Relaxed structures from a DFT study of perovskite CaZrO3; (001) film at -2% biaxial strain

They can include metastable forms, forms that only their symmetry keeps from distorting, and reference structures, such as a clean host or a free molecule. Many lattices were held, and may come from another functional. Learned potentials proposed many of the starting structures, and made any amorphous part.

A crystal, started in the perovskite structure (CaZrO3), relaxed in PBEsol while clamped as a (001) film:
{"group": "P2_1/m", "cell": {"a": 5.533, "b": 7.822, "c": 5.726, "beta": 92.01}, "sites": [["Ca", "2e", 0.018, 0.75, 0.5544], ["Ca", "2e", 0.4903, 0.75, 0.0535], ["O", "2e", 0.1146, 0.25, 0.0499], ["O", "2e", 0.3852, 0.25, 0.5404], ["O", "4f", 0.1961, 0.5634, 0.3009], ["O", "4f", 0.3025, 0.5561, 0.8003], ["Zr", "2a", 0, 0, 0], ["Zr", "2d", 0.5, 0, 0.5]]}

A crystal, started in the perovskite structure (CaZrO3), relaxed in r2SCAN+rVV10 while clamped as a (001) film:
{"group": "P2_1/m", "cell": {"a": 5.545, "b": 7.839, "c": 5.739, "beta": 92.01}, "sites": [["Ca", "2e", 0.0175, 0.75, 0.5545], ["Ca", "2e", 0.4906, 0.75, 0.0539], ["O", "2e", 0.1139, 0.25, 0.0494], ["O", "2e", 0.3859, 0.25, 0.5401], ["O", "4f", 0.1954, 0.5626, 0.3014], ["O", "4f", 0.3032, 0.5556, 0.8007], ["Zr", "2a", 0, 0, 0], ["Zr", "2d", 0.5, 0, 0.5]]}

A crystal, started in the perovskite structure (CaZrO3), relaxed in LDA while clamped as a (001) film:
{"group": "P2_1/m", "cell": {"a": 5.478, "b": 7.751, "c": 5.682, "beta": 92.05}, "sites": [["Ca", "2e", 0.0191, 0.75, 0.5566], ["Ca", "2e", 0.4896, 0.75, 0.0556], ["O", "2e", 0.1177, 0.25, 0.052], ["O", "2e", 0.3822, 0.25, 0.5421], ["O", "4f", 0.195, 0.5653, 0.3017], ["O", "4f", 0.3035, 0.5575, 0.8011], ["Zr", "2a", 0, 0, 0], ["Zr", "2d", 0.5, 0, 0.5]]}
